Relaxed surfaces of Te3Ni4Cu2O12 (P21212)

Miller indices refer to the conventional cell with roughly a = 11.7 Å, b = 5.2 Å, c = 9.1 Å. A slab's termination, or an adsorbate's site, needn't be the most stable one. Unless it was free, the lattice is the bulk crystal's, which may come from another functional.

A (100) slab (8 Cu, 16 Ni, 48 O and 12 Te atoms), relaxed in r2SCAN+U:
84
Lattice="5.1872 8.9531 0 -5.1872 8.9531 0 0 0 25.7649" pbc="T T F"
O -1.914 11.37 6.042
O 3.274 11.372 6.042
Te 2.254 3.945 6.332
Te 2.253 12.899 6.333
Cu -1.662 9.752 6.765
Cu 3.526 9.753 6.766
O -1.795 4.935 7.45
O 0.894 3.392 7.516
O 0.895 12.345 7.518
O -1.795 13.886 7.451
O -1.588 8.085 7.643
O 3.599 8.086 7.642
O 0.854 6.458 7.693
O 0.854 15.412 7.693
O -4.277 9.292 7.808
O 0.91 9.292 7.809
Ni -0.041 4.847 8.601
Ni -0.041 13.8 8.602
Ni 0.128 1.935 8.713
Ni -2.609 6.294 8.704
Ni 2.579 6.295 8.704
Te 0.025 7.837 8.706
Ni 0.128 10.888 8.714
Te 0.025 16.791 8.705
Ni -2.605 9.349 8.947
Ni 2.582 9.349 8.947
O -0.937 3.35 9.637
O -0.935 12.304 9.641
O -0.865 6.452 9.675
O -0.865 15.405 9.675
O 1.73 4.807 9.844
O -0.782 9.334 9.813
O 4.405 9.335 9.812
O 1.73 13.76 9.846
O -3.551 7.816 9.876
O 1.637 7.816 9.876
O -3.432 10.881 9.913
O 1.754 10.88 9.916
Te -2.521 12.353 10.665
Te 2.666 12.352 10.665
Cu -3.458 8.302 11.645
Cu 1.729 8.301 11.644
Cu -0.864 9.607 11.622
Cu 4.324 9.608 11.621
Te 0.073 5.557 12.602
Te 0.074 14.51 12.602
O -0.863 4.148 13.421
O -0.839 7.028 13.353
O -0.956 10.092 13.39
O 4.232 10.092 13.39
O -0.863 13.102 13.42
O -0.838 15.981 13.353
O -3.376 8.574 13.454
O 1.812 8.574 13.454
O 1.659 5.604 13.628
O -3.457 11.457 13.591
O 1.73 11.457 13.591
O 1.659 14.558 13.627
Ni -0.011 8.559 14.321
Ni -0.011 17.512 14.321
Ni -0.014 2.66 14.562
Ni -2.466 7.02 14.554
Ni 2.722 7.02 14.554
Te -2.567 10.071 14.561
Te 2.62 10.071 14.56
Ni -0.014 11.614 14.561
Ni -2.633 13.061 14.665
Ni 2.554 13.062 14.664
O -1.683 8.616 15.458
O 3.504 8.616 15.458
O -4.18 9.822 15.624
O 1.007 9.823 15.623
O -1.738 11.449 15.573
O 3.448 11.449 15.573
O -1.697 5.563 15.75
O 0.8 4.02 15.815
O 0.8 12.973 15.814
O -1.697 14.516 15.75
Cu -4.248 8.154 16.499
Cu 0.939 8.154 16.499
Te -0.338 5.009 16.934
Te -0.337 13.961 16.934
O 0.683 6.537 17.222
O 0.682 15.49 17.223

A (100) slab with H2O added as an adsorbate (8 Cu, 2 H, 16 Ni, 49 O and 12 Te atoms), relaxed in r2SCAN+U with the first 26 atoms held:
87
Lattice="5.1872 8.9531 0 -5.1872 8.9531 0 0 0 25.7649" pbc="T T F"
O -1.914 11.37 6.042
O 3.274 11.372 6.042
Te 2.254 3.945 6.332
Te 2.253 12.899 6.333
Cu -1.662 9.752 6.765
Cu 3.526 9.753 6.766
O -1.795 4.935 7.45
O 0.894 3.392 7.516
O 0.895 12.345 7.518
O -1.795 13.886 7.451
O -1.588 8.085 7.643
O 3.599 8.086 7.642
O 0.854 6.458 7.693
O 0.854 15.412 7.693
O -4.277 9.292 7.808
O 0.91 9.292 7.809
Ni -0.041 4.847 8.601
Ni -0.041 13.8 8.602
Ni 0.128 1.935 8.713
Ni -2.609 6.294 8.704
Ni 2.579 6.295 8.704
Te 0.025 7.837 8.706
Ni 0.128 10.888 8.714
Te 0.025 16.791 8.705
Ni -2.605 9.349 8.947
Ni 2.582 9.349 8.947
O -0.938 3.352 9.633
O -0.935 12.299 9.633
O -0.863 6.451 9.675
O -0.864 15.404 9.673
O 1.732 4.801 9.847
O -0.782 9.332 9.821
O 4.404 9.332 9.815
O 1.723 13.762 9.846
O -3.555 7.822 9.879
O 1.639 7.812 9.87
O -3.433 10.882 9.924
O 1.753 10.88 9.912
Te -2.514 12.35 10.662
Te 2.664 12.355 10.659
Cu 1.722 8.298 11.632
Cu -3.486 8.35 11.645
Cu -0.89 9.6 11.636
Cu 4.333 9.554 11.637
Te 0.136 5.555 12.547
Te -0.01 14.383 12.667
O -0.773 4.077 13.3
O -0.809 6.975 13.342
O 1.781 8.565 13.44
O 4.233 10.016 13.413
O -0.983 10.07 13.413
O 1.729 14.436 13.397
O -0.828 15.919 13.378
O -3.394 8.61 13.453
O 1.701 5.55 13.6
O -3.401 11.479 13.639
O 1.691 11.452 13.602
O -0.778 13.127 13.831
Ni -0.051 8.526 14.314
Ni 2.731 13.014 14.415
Ni -2.514 6.964 14.48
Ni 2.665 7.026 14.528
Te 2.62 10.043 14.537
Ni 0.049 17.364 14.461
Ni 0.021 2.609 14.558
Te -2.614 10.042 14.626
Ni -0.044 11.455 14.599
Ni -2.639 13.051 14.804
O -1.713 8.572 15.46
O 3.442 8.606 15.497
O 3.426 11.456 15.528
O 0.978 9.835 15.603
O -4.296 9.936 15.629
O 1.054 15.988 15.623
O -1.721 5.454 15.651
O -1.724 11.383 15.656
O 0.761 4.002 15.847
O 3.159 5.714 15.909
H -3.749 7.466 16.402
H 0.747 14.648 16.411
Cu 0.839 8.157 16.511
Te -0.426 4.966 16.927
Cu 5.119 8.893 17.004
O 0.417 13.969 17.087
O 0.515 6.544 17.26
Te -1.274 14.692 17.629
O 4.332 7.496 17.993

A (100) slab with H2O added as an adsorbate (8 Cu, 2 H, 16 Ni, 49 O and 12 Te atoms), relaxed in r2SCAN+U with the first 26 atoms held:
87
Lattice="5.1872 8.9531 0 -5.1872 8.9531 0 0 0 25.7649" pbc="T T F"
O -1.914 11.37 6.042
O 3.274 11.372 6.042
Te 2.254 3.945 6.332
Te 2.253 12.899 6.333
Cu -1.662 9.752 6.765
Cu 3.526 9.753 6.766
O -1.795 4.935 7.45
O 0.894 3.392 7.516
O 0.895 12.345 7.518
O -1.795 13.886 7.451
O -1.588 8.085 7.643
O 3.599 8.086 7.642
O 0.854 6.458 7.693
O 0.854 15.412 7.693
O -4.277 9.292 7.808
O 0.91 9.292 7.809
Ni -0.041 4.847 8.601
Ni -0.041 13.8 8.602
Ni 0.128 1.935 8.713
Ni -2.609 6.294 8.704
Ni 2.579 6.295 8.704
Te 0.025 7.837 8.706
Ni 0.128 10.888 8.714
Te 0.025 16.791 8.705
Ni -2.605 9.349 8.947
Ni 2.582 9.349 8.947
O -0.938 3.35 9.63
O -0.935 12.302 9.638
O -0.866 6.45 9.672
O -0.866 15.407 9.674
O 1.73 4.804 9.847
O -0.781 9.326 9.826
O 4.406 9.332 9.809
O 1.721 13.763 9.844
O -3.553 7.819 9.883
O 1.637 7.813 9.876
O -3.432 10.879 9.913
O 1.757 10.882 9.914
Te -2.518 12.349 10.665
Te 2.666 12.358 10.659
Cu 4.362 9.573 11.617
Cu -3.461 8.289 11.659
Cu 1.709 8.268 11.651
Cu -0.834 9.542 11.654
Te 0.093 5.549 12.525
Te 0.069 14.518 12.591
O -0.802 4.121 13.377
O 1.761 5.516 13.422
O -0.788 6.997 13.358
O -0.9 9.985 13.443
O 4.27 10.031 13.388
O -0.814 13.064 13.393
O -3.373 8.543 13.477
O 1.817 8.531 13.461
O 1.784 11.468 13.467
O 1.72 14.539 13.519
O -0.809 15.936 13.471
O -3.404 11.398 13.577
Ni -0.005 17.487 14.387
Ni 0.037 2.647 14.522
Ni -2.448 6.991 14.511
Ni 0.043 8.433 14.519
Te 2.607 10.071 14.464
Ni 0.045 11.569 14.526
Ni 2.669 6.932 14.566
Te -2.519 10.024 14.576
Ni -2.565 13.019 14.59
Ni 2.618 13.063 14.568
O -1.716 8.555 15.524
O 3.443 8.641 15.507
O 3.473 11.446 15.482
O -4.154 9.824 15.645
O 1.034 9.954 15.562
O -1.692 11.423 15.564
O 0.866 4.058 15.742
O -1.658 5.547 15.721
O 0.869 12.998 15.718
O 0.891 6.959 15.781
O -1.693 14.446 15.792
Cu -4.197 8.145 16.518
Te -0.016 5.452 16.627
Cu 1.755 8.408 16.762
Te -0.26 13.907 16.9
H -1.476 2.931 17.056
O 0.688 15.478 17.221
O -1.084 3.362 17.859
H -0.311 2.818 18.042

A (100) slab with H2O added as an adsorbate (8 Cu, 2 H, 16 Ni, 49 O and 12 Te atoms), relaxed in r2SCAN+U with the first 26 atoms held:
87
Lattice="5.1872 8.9531 0 -5.1872 8.9531 0 0 0 25.7649" pbc="T T F"
O -1.914 11.37 6.042
O 3.274 11.372 6.042
Te 2.254 3.945 6.332
Te 2.253 12.899 6.333
Cu -1.662 9.752 6.765
Cu 3.526 9.753 6.766
O -1.795 4.935 7.45
O 0.894 3.392 7.516
O 0.895 12.345 7.518
O -1.795 13.886 7.451
O -1.588 8.085 7.643
O 3.599 8.086 7.642
O 0.854 6.458 7.693
O 0.854 15.412 7.693
O -4.277 9.292 7.808
O 0.91 9.292 7.809
Ni -0.041 4.847 8.601
Ni -0.041 13.8 8.602
Ni 0.128 1.935 8.713
Ni -2.609 6.294 8.704
Ni 2.579 6.295 8.704
Te 0.025 7.837 8.706
Ni 0.128 10.888 8.714
Te 0.025 16.791 8.705
Ni -2.605 9.349 8.947
Ni 2.582 9.349 8.947
O -0.936 3.349 9.637
O -0.935 12.303 9.631
O -0.865 6.453 9.676
O -0.865 15.404 9.673
O 1.724 4.808 9.841
O -0.782 9.335 9.809
O 4.406 9.328 9.824
O -3.55 7.812 9.872
O 1.636 7.818 9.88
O -3.43 10.883 9.916
O 1.754 10.879 9.916
O 1.729 13.759 9.851
Te 2.668 12.35 10.666
Te -2.519 12.357 10.66
Cu -3.494 8.268 11.645
Cu -0.834 9.607 11.614
Cu 1.728 8.297 11.652
Cu 4.334 9.548 11.65
Te 0.077 5.545 12.599
Te 0.059 14.481 12.571
O -0.832 4.114 13.412
O -0.827 6.984 13.411
O -3.398 8.54 13.448
O 4.256 10.001 13.434
O -0.936 10.076 13.383
O -0.798 15.946 13.394
O 1.805 8.555 13.467
O -3.399 11.499 13.499
O -0.831 13.075 13.461
O 1.719 14.479 13.475
O 1.696 5.581 13.582
O 1.743 11.421 13.605
Ni -0.026 8.545 14.336
Ni 0.038 2.619 14.541
Ni 2.714 7.009 14.516
Te -2.597 10.068 14.475
Ni 0.028 17.416 14.52
Ni -2.522 6.961 14.553
Te 2.646 10.039 14.576
Ni 0.002 11.588 14.595
Ni 2.607 13.024 14.603
Ni -2.586 13.052 14.646
O -1.732 8.614 15.433
O 3.45 8.57 15.522
O -4.195 9.956 15.522
O 1.006 9.824 15.634
O -1.754 11.395 15.583
O 3.476 11.431 15.57
O 0.843 4.044 15.779
O -1.712 5.512 15.78
O 0.843 13.039 15.797
O -1.669 14.542 15.763
O 0.905 15.995 15.872
Cu 0.95 8.151 16.507
Te -0.013 14.468 16.633
Te -0.309 4.973 16.921
Cu -3.519 8.368 17.005
O 0.635 6.549 17.249
H -2.395 10.445 17.342
O -2.553 9.746 18.014
H -1.67 9.395 18.185

A (100) slab (8 Cu, 16 Ni, 48 O and 12 Te atoms), relaxed in r2SCAN+U with the first 26 atoms held:
84
Lattice="5.1872 8.9531 0 -5.1872 8.9531 0 0 0 25.7649" pbc="T T F"
O -1.914 11.37 6.042
O 3.274 11.372 6.042
Te 2.254 3.945 6.332
Te 2.253 12.899 6.333
Cu -1.662 9.752 6.765
Cu 3.526 9.753 6.766
O -1.795 4.935 7.45
O 0.894 3.392 7.516
O 0.895 12.345 7.518
O -1.795 13.886 7.451
O -1.588 8.085 7.643
O 3.599 8.086 7.642
O 0.854 6.458 7.693
O 0.854 15.412 7.693
O -4.277 9.292 7.808
O 0.91 9.292 7.809
Ni -0.041 4.847 8.601
Ni -0.041 13.8 8.602
Ni 0.128 1.935 8.713
Ni -2.609 6.294 8.704
Ni 2.579 6.295 8.704
Te 0.025 7.837 8.706
Ni 0.128 10.888 8.714
Te 0.025 16.791 8.705
Ni -2.605 9.349 8.947
Ni 2.582 9.349 8.947
O -0.937 3.349 9.634
O -0.937 12.304 9.63
O -0.866 6.454 9.675
O -0.866 15.403 9.671
O 1.722 4.81 9.845
O -0.782 9.332 9.808
O 4.406 9.326 9.826
O 1.731 13.757 9.849
O -3.553 7.815 9.881
O 1.635 7.817 9.879
O -3.43 10.883 9.912
O 1.755 10.878 9.915
Te 2.67 12.347 10.666
Te -2.521 12.357 10.66
Cu -0.834 9.577 11.614
Cu -3.481 8.282 11.658
Cu 1.726 8.299 11.65
Cu 4.352 9.548 11.653
Te 0.092 14.52 12.524
Te 0.063 5.572 12.583
O -0.823 4.123 13.39
O -0.923 10.04 13.383
O 4.282 9.999 13.44
O -0.806 13.092 13.371
O 1.749 14.488 13.44
O -0.782 15.965 13.369
O 1.709 5.594 13.517
O -0.814 6.997 13.453
O -3.374 8.551 13.471
O 1.813 8.557 13.464
O -3.419 11.479 13.472
O 1.776 11.411 13.575
Ni -0.007 8.543 14.378
Ni 0.039 2.629 14.528
Ni 2.726 7.01 14.489
Te -2.574 10.101 14.483
Ni 0.021 11.601 14.518
Ni 0.043 17.415 14.52
Ni -2.515 6.957 14.555
Te 2.661 10.037 14.572
Ni 2.619 13.027 14.581
Ni -2.58 13.065 14.571
O -1.744 8.644 15.505
O 3.468 8.565 15.514
O -1.711 11.466 15.488
O 1.029 9.821 15.633
O -4.159 9.962 15.57
O 3.486 11.436 15.561
O 0.849 4.067 15.721
O 0.85 13.012 15.737
O -1.683 14.522 15.706
O -1.715 5.511 15.785
O 0.878 15.928 15.838
Cu 0.983 8.148 16.517
Te -0.034 14.413 16.584
Cu -3.391 8.434 16.773
Te -0.288 4.967 16.899
O 0.656 6.538 17.238

A (100) slab with NH3 added as an adsorbate (8 Cu, 3 H, 1 N, 16 Ni, 48 O and 12 Te atoms), relaxed in r2SCAN+U with the first 26 atoms held:
88
Lattice="5.1872 8.9531 0 -5.1872 8.9531 0 0 0 25.7649" pbc="T T F"
O -1.914 11.37 6.042
O 3.274 11.372 6.042
Te 2.254 3.945 6.332
Te 2.253 12.899 6.333
Cu -1.662 9.752 6.765
Cu 3.526 9.753 6.766
O -1.795 4.935 7.45
O 0.894 3.392 7.516
O 0.895 12.345 7.518
O -1.795 13.886 7.451
O -1.588 8.085 7.643
O 3.599 8.086 7.642
O 0.854 6.458 7.693
O 0.854 15.412 7.693
O -4.277 9.292 7.808
O 0.91 9.292 7.809
Ni -0.041 4.847 8.601
Ni -0.041 13.8 8.602
Ni 0.128 1.935 8.713
Ni -2.609 6.294 8.704
Ni 2.579 6.295 8.704
Te 0.025 7.837 8.706
Ni 0.128 10.888 8.714
Te 0.025 16.791 8.705
Ni -2.605 9.349 8.947
Ni 2.582 9.349 8.947
O -0.936 3.35 9.626
O -0.935 12.303 9.635
O -0.866 6.45 9.673
O -0.865 15.406 9.676
O -0.782 9.327 9.825
O 4.404 9.334 9.81
O 1.724 13.761 9.844
O 1.73 4.804 9.85
O -3.552 7.818 9.88
O 1.637 7.813 9.875
O -3.433 10.879 9.917
O 1.756 10.882 9.919
Te -2.517 12.349 10.666
Te 2.671 12.356 10.66
Cu 1.7 8.284 11.648
Cu -0.851 9.555 11.65
Cu 4.347 9.608 11.616
Cu -3.461 8.306 11.651
Te 0.074 5.56 12.556
Te 0.079 14.521 12.597
O -0.822 4.146 13.428
O -0.792 7.015 13.388
O -0.927 10.018 13.432
O 4.251 10.083 13.384
O -0.824 13.085 13.408
O -0.822 15.958 13.416
O 1.732 5.544 13.466
O -3.382 8.571 13.466
O 1.797 8.561 13.453
O 1.788 11.508 13.5
O -3.433 11.434 13.594
O 1.699 14.552 13.578
Ni -0.025 17.516 14.345
Ni -2.468 7.026 14.509
Ni 2.669 6.983 14.55
Ni 0.035 8.483 14.517
Te 2.594 10.087 14.496
Ni 0.044 11.586 14.539
Ni 0.006 2.653 14.562
Te -2.536 10.054 14.573
Ni -2.573 13.039 14.591
Ni 2.609 13.066 14.625
O -1.731 8.585 15.52
O 3.456 8.635 15.452
O 0.994 9.973 15.532
O -4.173 9.838 15.632
O -1.708 11.448 15.568
O 3.455 11.432 15.556
O -1.665 5.601 15.749
O 0.851 4.094 15.775
O 0.906 7.043 15.844
O 0.853 13.013 15.779
O -1.707 14.483 15.775
Cu -4.226 8.166 16.506
Te -0.008 5.518 16.612
Te -0.302 13.947 16.912
Cu 1.647 8.291 17.057
O 0.644 15.519 17.259
H 2.882 10.254 17.54
N 2.49 9.572 18.196
H 3.256 9.204 18.749
H 1.869 10.075 18.82

A (100) slab with NH3 added as an adsorbate (8 Cu, 3 H, 1 N, 16 Ni, 48 O and 12 Te atoms), relaxed in r2SCAN+U with the first 26 atoms held:
88
Lattice="5.1872 8.9531 0 -5.1872 8.9531 0 0 0 25.7649" pbc="T T F"
O -1.914 11.37 6.042
O 3.274 11.372 6.042
Te 2.254 3.945 6.332
Te 2.253 12.899 6.333
Cu -1.662 9.752 6.765
Cu 3.526 9.753 6.766
O -1.795 4.935 7.45
O 0.894 3.392 7.516
O 0.895 12.345 7.518
O -1.795 13.886 7.451
O -1.588 8.085 7.643
O 3.599 8.086 7.642
O 0.854 6.458 7.693
O 0.854 15.412 7.693
O -4.277 9.292 7.808
O 0.91 9.292 7.809
Ni -0.041 4.847 8.601
Ni -0.041 13.8 8.602
Ni 0.128 1.935 8.713
Ni -2.609 6.294 8.704
Ni 2.579 6.295 8.704
Te 0.025 7.837 8.706
Ni 0.128 10.888 8.714
Te 0.025 16.791 8.705
Ni -2.605 9.349 8.947
Ni 2.582 9.349 8.947
O -0.935 3.35 9.631
O -0.935 12.303 9.639
O -0.865 6.45 9.674
O -0.865 15.407 9.676
O 1.73 4.805 9.849
O -0.781 9.328 9.824
O 4.405 9.335 9.809
O 1.725 13.761 9.842
O -3.552 7.818 9.88
O 1.637 7.812 9.874
O -3.432 10.88 9.914
O 1.757 10.883 9.916
Te -2.519 12.349 10.666
Te 2.668 12.356 10.661
Cu 1.7 8.275 11.646
Cu -0.848 9.55 11.65
Cu 4.349 9.603 11.615
Cu -3.461 8.295 11.651
Te 0.069 5.539 12.55
Te 0.079 14.498 12.592
O -0.822 4.128 13.432
O -0.789 6.998 13.384
O -0.924 10.002 13.434
O 4.252 10.068 13.384
O -0.823 13.066 13.411
O -0.82 15.939 13.406
O 1.73 5.526 13.455
O 1.797 8.545 13.45
O -3.38 8.552 13.466
O 1.789 11.493 13.501
O -3.434 11.415 13.593
O 1.698 14.534 13.576
Ni -0.024 17.498 14.34
Ni -2.464 7.008 14.503
Ni 2.67 6.964 14.536
Ni 0.037 8.467 14.516
Te 2.595 10.07 14.494
Ni 0.045 11.567 14.543
Ni 0.006 2.634 14.564
Te -2.535 10.036 14.574
Ni -2.575 13.021 14.587
Ni 2.609 13.05 14.625
O 3.46 8.612 15.444
O -1.729 8.566 15.519
O 0.997 9.954 15.534
O -4.173 9.818 15.632
O -1.709 11.432 15.569
O 3.454 11.414 15.558
O -1.666 5.586 15.747
O 0.851 4.077 15.775
O 0.906 7.025 15.839
O 0.852 13 15.781
O -1.712 14.466 15.77
Cu -4.236 8.145 16.507
Te -0.008 5.502 16.61
Te -0.312 13.927 16.911
Cu 1.678 8.259 17.047
O 0.623 15.505 17.271
H 2.902 10.233 17.522
N 2.565 9.519 18.176
H 3.38 9.139 18.646
H 1.989 9.979 18.872
